Relaxed structures from a DFT study of SiCl3OC(CH3)(CHC(CH3)(O)) adsorbed on Ru/Si-terminated CsCl-type RuSi(110)

They can include metastable forms and reference structures, such as a clean host or a free molecule. Learned potentials proposed many of the starting structures, and made any amorphous part.

A slab (C5Cl3H7O2Ru56Si57), relaxed in rev-vdW-DF2 with the first 56 atoms held:
130
Lattice="14.3579 0 0 -4.786 11.8446 0 0 0 25" pbc="T T F"
Si 3.59 0 6
Si 10.768 0 6
Ru 1.196 0.846 6
Ru 8.375 0.846 6
Si 5.982 1.692 6
Si 13.161 1.692 6
Ru 3.59 2.538 6
Ru 10.768 2.538 6
Si 1.196 3.384 6
Si 8.375 3.384 6
Ru -1.196 4.23 6
Ru 5.982 4.23 6
Si 3.59 5.076 6
Si 10.768 5.076 6
Ru 1.196 5.922 6
Ru 8.375 5.922 6
Si -1.196 6.768 6
Si 5.982 6.768 6
Ru 3.59 7.614 6
Ru 10.768 7.614 6
Si 1.197 8.46 6
Si 8.375 8.46 6
Ru -1.196 9.306 6
Ru 5.982 9.306 6
Si -3.59 10.152 6
Si 3.59 10.152 6
Ru 1.197 10.999 6
Ru 8.375 10.999 6
Si 0 0 8.072
Si 7.179 0 8.072
Ru 4.786 0.846 8.072
Ru 11.965 0.846 8.072
Si 2.393 1.692 8.072
Si 9.572 1.692 8.072
Ru 0 2.538 8.072
Ru 7.179 2.538 8.072
Si 4.786 3.384 8.072
Si 11.965 3.384 8.072
Ru 2.393 4.23 8.072
Ru 9.572 4.23 8.072
Si 0 5.076 8.072
Si 7.179 5.076 8.072
Ru -2.393 5.922 8.072
Ru 4.786 5.922 8.072
Si 2.393 6.768 8.072
Si 9.572 6.768 8.072
Ru 0 7.614 8.072
Ru 7.179 7.614 8.072
Si -2.393 8.46 8.072
Si 4.786 8.46 8.072
Ru 2.393 9.306 8.072
Ru 9.572 9.306 8.072
Si 0 10.152 8.072
Si 7.179 10.152 8.072
Ru -2.393 10.999 8.072
Ru 4.786 10.999 8.072
Ru 8.371 0.841 10.082
Ru 1.2 0.859 10.07
Ru 3.602 2.534 10.076
Ru 10.768 2.53 10.086
Ru 5.988 4.244 10.085
Ru -1.235 4.264 10.107
Ru 8.389 5.93 10.087
Ru 1.204 5.959 10.07
Ru 3.602 7.626 10.085
Ru 10.788 7.586 10.112
Ru -1.171 9.271 10.105
Ru 5.993 9.309 10.091
Ru 1.19 10.989 10.087
Ru 8.381 11.002 10.084
Si 3.595 0 10.171
Si 5.978 1.689 10.187
Si 13.158 1.691 10.176
Si 1.19 3.407 10.186
Si 8.367 3.379 10.174
Si 3.589 5.085 10.169
Si 10.753 5.072 10.209
Si 5.984 6.769 10.187
Si 1.213 8.457 10.197
Si 8.373 8.459 10.187
Si 3.587 10.149 10.181
Si -3.601 10.166 10.175
Si 5.977 11.843 10.187
Si -1.189 6.733 10.275
Ru 4.783 0.832 12.125
Ru 11.962 0.84 12.125
Ru -0.007 2.536 12.099
Ru 7.171 2.536 12.117
Ru 2.429 4.227 12.109
Ru 9.541 4.191 12.12
Ru 4.771 5.927 12.123
Ru 7.18 7.6 12.129
Si -2.432 8.514 12.148
Ru 2.4 9.303 12.128
Ru 9.546 9.319 12.127
Ru -2.394 11.023 12.095
Ru 4.77 10.993 12.12
Si 11.949 3.39 12.201
Si 0.004 0.017 12.28
Si 7.174 0.01 12.296
Si 2.388 1.704 12.262
Si 9.558 1.663 12.304
Si 4.802 3.378 12.299
Si 7.144 5.068 12.304
Ru 11.936 5.973 12.296
Si 2.351 6.745 12.288
Si 9.545 6.741 12.275
Ru -0.039 7.573 12.262
Si 4.791 8.451 12.295
Si 0.007 10.149 12.278
Si 7.146 10.149 12.281
Si 0.157 5.042 12.653
O -0.245 4.722 14.331
C -0.696 7.603 14.379
C -1.771 6.548 14.473
C -1.487 5.185 14.619
O -1.333 8.892 14.694
H -2.721 6.863 14.917
H 12.044 3.232 15.031
H 1.07 6.559 15.132
H 1.124 8.334 15.272
C 12.025 4.256 15.432
C 0.474 7.452 15.35
Cl 10.056 9.065 15.446
H 10.988 4.609 15.502
Si -2.318 9.471 15.847
Cl -2.079 11.492 15.846
H 12.457 4.215 16.448
H 0.106 7.373 16.388
Cl -1.941 8.722 17.716

A slab (C5Cl3H7O2Ru56Si57), relaxed in rev-vdW-DF2 with the first 56 atoms held:
130
Lattice="14.3579 0 0 -4.786 11.8446 0 0 0 25" pbc="T T F"
Si 3.59 0 6
Si 10.768 0 6
Ru 1.196 0.846 6
Ru 8.375 0.846 6
Si 5.982 1.692 6
Si 13.161 1.692 6
Ru 3.59 2.538 6
Ru 10.768 2.538 6
Si 1.196 3.384 6
Si 8.375 3.384 6
Ru -1.196 4.23 6
Ru 5.982 4.23 6
Si 3.59 5.076 6
Si 10.768 5.076 6
Ru 1.196 5.922 6
Ru 8.375 5.922 6
Si -1.196 6.768 6
Si 5.982 6.768 6
Ru 3.59 7.614 6
Ru 10.768 7.614 6
Si 1.197 8.46 6
Si 8.375 8.46 6
Ru -1.196 9.306 6
Ru 5.982 9.306 6
Si -3.59 10.152 6
Si 3.59 10.152 6
Ru 1.197 10.999 6
Ru 8.375 10.999 6
Si 0 0 8.072
Si 7.179 0 8.072
Ru 4.786 0.846 8.072
Ru 11.965 0.846 8.072
Si 2.393 1.692 8.072
Si 9.572 1.692 8.072
Ru 0 2.538 8.072
Ru 7.179 2.538 8.072
Si 4.786 3.384 8.072
Si 11.965 3.384 8.072
Ru 2.393 4.23 8.072
Ru 9.572 4.23 8.072
Si 0 5.076 8.072
Si 7.179 5.076 8.072
Ru -2.393 5.922 8.072
Ru 4.786 5.922 8.072
Si 2.393 6.768 8.072
Si 9.572 6.768 8.072
Ru 0 7.614 8.072
Ru 7.179 7.614 8.072
Si -2.393 8.46 8.072
Si 4.786 8.46 8.072
Ru 2.393 9.306 8.072
Ru 9.572 9.306 8.072
Si 0 10.152 8.072
Si 7.179 10.152 8.072
Ru -2.393 10.999 8.072
Ru 4.786 10.999 8.072
Ru 8.372 0.843 10.082
Ru 1.205 0.852 10.071
Ru 3.602 2.532 10.078
Ru 10.767 2.535 10.085
Ru 5.986 4.244 10.086
Ru -1.23 4.264 10.114
Ru 8.387 5.929 10.086
Ru 1.205 5.957 10.065
Ru 3.603 7.626 10.085
Ru 10.794 7.579 10.109
Ru -1.177 9.275 10.111
Ru 5.994 9.306 10.089
Ru 1.191 10.989 10.086
Ru 8.375 11.011 10.078
Si 5.978 1.689 10.185
Si 13.157 1.691 10.176
Si 1.191 3.404 10.185
Si 8.367 3.381 10.175
Si 3.589 5.085 10.168
Si 10.754 5.074 10.21
Si 5.984 6.768 10.191
Si 1.215 8.458 10.198
Si 8.37 8.457 10.177
Si -3.598 10.165 10.175
Si 3.589 10.151 10.181
Si -1.195 11.842 10.181
Si 5.977 11.843 10.186
Si -1.192 6.734 10.272
Ru 4.788 0.832 12.128
Ru 11.951 0.848 12.124
Ru 0 2.52 12.099
Ru 7.17 2.536 12.117
Ru 2.425 4.23 12.107
Ru 9.54 4.201 12.121
Ru 4.768 5.926 12.124
Ru 7.186 7.604 12.129
Ru 2.407 9.309 12.128
Ru 9.537 9.315 12.107
Ru -2.402 11.02 12.113
Ru 4.777 10.992 12.119
Si 11.947 3.386 12.197
Ru -0.027 7.572 12.248
Si -2.458 8.506 12.17
Si 7.181 0.011 12.305
Si 2.398 1.709 12.259
Si 9.55 1.667 12.306
Si 4.799 3.378 12.303
Si 7.145 5.072 12.293
Ru -2.41 5.97 12.302
Si 2.349 6.746 12.284
Si 9.561 6.76 12.296
Si 4.798 8.453 12.291
Si 0.016 10.15 12.258
Si 7.152 10.151 12.296
Si 9.551 11.843 12.269
Si 0.149 5.034 12.638
O -0.272 4.715 14.304
C -0.619 7.603 14.368
C -1.734 6.592 14.469
C -1.51 5.214 14.584
O -1.247 8.899 14.661
H -2.659 6.957 14.926
H 11.974 3.286 15.025
H 1.067 6.457 15.147
H 1.26 8.224 15.239
C 0.543 7.399 15.339
C 11.982 4.315 15.412
H 10.954 4.694 15.477
Cl -2.896 11.163 15.522
Si -1.504 9.752 16.018
H 12.413 4.279 16.428
H 0.176 7.37 16.383
Cl 0.181 10.71 16.659
Cl -2.248 8.597 17.541

A slab (C5Cl3H7O2Ru56Si57), relaxed in rev-vdW-DF2 with the first 56 atoms held:
130
Lattice="14.3579 0 0 -4.786 11.8446 0 0 0 25" pbc="T T F"
Si 3.59 0 6
Si 10.768 0 6
Ru 1.196 0.846 6
Ru 8.375 0.846 6
Si 5.982 1.692 6
Si 13.161 1.692 6
Ru 3.59 2.538 6
Ru 10.768 2.538 6
Si 1.196 3.384 6
Si 8.375 3.384 6
Ru -1.196 4.23 6
Ru 5.982 4.23 6
Si 3.59 5.076 6
Si 10.768 5.076 6
Ru 1.196 5.922 6
Ru 8.375 5.922 6
Si -1.196 6.768 6
Si 5.982 6.768 6
Ru 3.59 7.614 6
Ru 10.768 7.614 6
Si 1.197 8.46 6
Si 8.375 8.46 6
Ru -1.196 9.306 6
Ru 5.982 9.306 6
Si -3.59 10.152 6
Si 3.59 10.152 6
Ru 1.197 10.999 6
Ru 8.375 10.999 6
Si 0 0 8.072
Si 7.179 0 8.072
Ru 4.786 0.846 8.072
Ru 11.965 0.846 8.072
Si 2.393 1.692 8.072
Si 9.572 1.692 8.072
Ru 0 2.538 8.072
Ru 7.179 2.538 8.072
Si 4.786 3.384 8.072
Si 11.965 3.384 8.072
Ru 2.393 4.23 8.072
Ru 9.572 4.23 8.072
Si 0 5.076 8.072
Si 7.179 5.076 8.072
Ru -2.393 5.922 8.072
Ru 4.786 5.922 8.072
Si 2.393 6.768 8.072
Si 9.572 6.768 8.072
Ru 0 7.614 8.072
Ru 7.179 7.614 8.072
Si -2.393 8.46 8.072
Si 4.786 8.46 8.072
Ru 2.393 9.306 8.072
Ru 9.572 9.306 8.072
Si 0 10.152 8.072
Si 7.179 10.152 8.072
Ru -2.393 10.999 8.072
Ru 4.786 10.999 8.072
Ru 1.218 0.82 10.099
Ru 8.381 0.838 10.092
Ru 3.607 2.5 10.116
Ru 10.763 2.543 10.076
Ru -1.195 4.243 10.066
Ru 5.97 4.227 10.085
Ru 1.211 5.917 10.073
Ru 8.367 5.918 10.086
Ru 3.598 7.627 10.085
Ru 10.734 7.641 10.1
Ru -1.191 9.347 10.07
Ru 5.994 9.318 10.087
Ru 1.191 11.03 10.107
Ru 8.407 10.958 10.111
Si 5.983 1.688 10.204
Si 13.148 1.708 10.169
Si 1.196 3.386 10.175
Si 8.373 3.385 10.175
Si 3.584 5.079 10.186
Si 10.767 5.075 10.176
Si -1.205 6.787 10.185
Si 5.976 6.768 10.177
Si 1.197 8.464 10.166
Si 8.362 8.455 10.207
Si 3.595 10.151 10.192
Si -1.184 11.842 10.233
Si 5.979 11.843 10.181
Si -3.583 10.115 10.268
Ru 11.945 0.855 12.106
Ru -0.019 2.559 12.098
Ru 7.194 2.554 12.116
Ru 2.394 4.213 12.12
Ru 9.568 4.231 12.12
Ru 4.778 5.93 12.121
Ru 11.964 5.909 12.102
Ru 0.03 7.599 12.104
Ru 7.149 7.594 12.122
Ru 2.376 9.308 12.118
Ru 4.804 10.99 12.133
Si 14.303 0.045 12.152
Ru 4.804 0.825 12.218
Si 2.365 1.69 12.236
Si 4.794 3.414 12.245
Si 9.559 6.768 12.2
Si -0.063 10.093 12.249
Si 2.439 11.84 12.239
Si 9.572 1.702 12.307
Si 11.951 3.385 12.302
Si -0.002 5.074 12.27
Si 7.178 5.07 12.311
Si 2.403 6.759 12.303
Si 4.754 8.463 12.291
Ru 9.573 9.333 12.293
Si 7.19 10.149 12.293
Ru -2.448 10.978 12.261
Si -2.228 8.417 12.675
O -2.65 8.04 14.333
C -2.994 10.943 14.405
C 10.25 9.915 14.482
C 10.497 8.547 14.647
H 0.373 0.745 14.668
Cl 4.892 0.981 14.929
H 9.316 10.271 14.932
H 2.045 1.187 15.036
C 1.311 0.371 15.104
H 9.612 6.623 15.066
O -1.852 10.445 15.184
C 9.629 7.647 15.468
H 8.605 8.033 15.548
Cl 0.916 9.751 15.947
Si -0.593 11.111 15.915
H 1.123 0.151 16.17
H 10.07 7.592 16.479
Cl -0.99 11.726 17.823

A slab (C5Cl3H7O2Ru56Si57), relaxed in rev-vdW-DF2 with the first 56 atoms held:
130
Lattice="14.3579 0 0 -4.786 11.8446 0 0 0 25" pbc="T T F"
Si 3.59 0 6
Si 10.768 0 6
Ru 1.196 0.846 6
Ru 8.375 0.846 6
Si 5.982 1.692 6
Si 13.161 1.692 6
Ru 3.59 2.538 6
Ru 10.768 2.538 6
Si 1.196 3.384 6
Si 8.375 3.384 6
Ru -1.196 4.23 6
Ru 5.982 4.23 6
Si 3.59 5.076 6
Si 10.768 5.076 6
Ru 1.196 5.922 6
Ru 8.375 5.922 6
Si -1.196 6.768 6
Si 5.982 6.768 6
Ru 3.59 7.614 6
Ru 10.768 7.614 6
Si 1.197 8.46 6
Si 8.375 8.46 6
Ru -1.196 9.306 6
Ru 5.982 9.306 6
Si -3.59 10.152 6
Si 3.59 10.152 6
Ru 1.197 10.999 6
Ru 8.375 10.999 6
Si 0 0 8.072
Si 7.179 0 8.072
Ru 4.786 0.846 8.072
Ru 11.965 0.846 8.072
Si 2.393 1.692 8.072
Si 9.572 1.692 8.072
Ru 0 2.538 8.072
Ru 7.179 2.538 8.072
Si 4.786 3.384 8.072
Si 11.965 3.384 8.072
Ru 2.393 4.23 8.072
Ru 9.572 4.23 8.072
Si 0 5.076 8.072
Si 7.179 5.076 8.072
Ru -2.393 5.922 8.072
Ru 4.786 5.922 8.072
Si 2.393 6.768 8.072
Si 9.572 6.768 8.072
Ru 0 7.614 8.072
Ru 7.179 7.614 8.072
Si -2.393 8.46 8.072
Si 4.786 8.46 8.072
Ru 2.393 9.306 8.072
Ru 9.572 9.306 8.072
Si 0 10.152 8.072
Si 7.179 10.152 8.072
Ru -2.393 10.999 8.072
Ru 4.786 10.999 8.072
Ru 8.369 0.852 10.084
Ru 3.556 2.514 10.103
Ru 10.761 2.555 10.066
Ru -1.188 4.215 10.08
Ru 5.951 4.218 10.082
Ru 1.19 5.923 10.076
Ru 8.365 5.91 10.072
Ru 3.587 7.617 10.072
Ru 10.774 7.601 10.075
Ru -1.205 9.31 10.078
Ru 5.992 9.313 10.08
Ru 1.201 10.998 10.08
Ru 8.379 11.018 10.065
Si 5.986 1.688 10.191
Si 13.161 1.705 10.2
Si 1.182 3.411 10.191
Si 8.376 3.385 10.174
Si 3.596 5.091 10.164
Si 10.76 5.076 10.174
Si -1.197 6.763 10.171
Si 5.983 6.773 10.179
Si 8.368 8.45 10.152
Si 1.205 8.457 10.175
Si -3.574 10.13 10.215
Si 3.589 10.156 10.17
Si -1.204 11.802 10.238
Si 5.971 11.843 10.155
Ru 1.217 0.781 10.3
Ru 4.833 0.791 12.107
Ru 11.891 0.853 12.081
Ru 7.19 2.581 12.12
Ru 9.564 4.238 12.12
Ru 2.447 4.295 12.112
Ru 11.957 5.916 12.112
Ru 4.792 5.973 12.119
Ru 0.015 7.582 12.114
Ru 7.193 7.605 12.109
Ru 2.421 9.312 12.116
Ru 9.52 9.276 12.077
Ru 4.776 10.994 12.112
Si 2.392 1.879 12.227
Ru -0.064 2.643 12.179
Si -0.002 5.101 12.238
Si 0.093 10.091 12.211
Si 7.208 0.028 12.301
Si 9.533 1.691 12.329
Si 11.901 3.38 12.252
Si 4.855 3.464 12.256
Si 7.185 5.106 12.307
Si 9.573 6.745 12.335
Si 2.418 6.825 12.299
Si -2.431 8.363 12.295
Si 4.837 8.488 12.319
Si 7.135 10.13 12.29
Ru -2.236 10.753 12.321
Si 9.434 11.766 12.299
O 3.052 1.41 13.789
C 2.887 0.088 14.239
C 0.278 0.206 14.184
O 0.358 1.703 14.339
C -3.178 11.368 14.352
H 0.194 11.754 14.776
H 8.651 10.43 14.931
H 12.622 0.165 14.982
H -3.22 10.463 14.965
C 8.802 11.502 15.136
C -0.8 11.526 15.187
Cl 1.742 4.212 15.307
H -0.853 10.453 15.413
Si 0.523 2.619 15.697
H 3.865 0.249 16.126
H 9.111 11.607 16.188
Cl -1.313 3.305 16.254
Cl 1.362 1.558 17.232
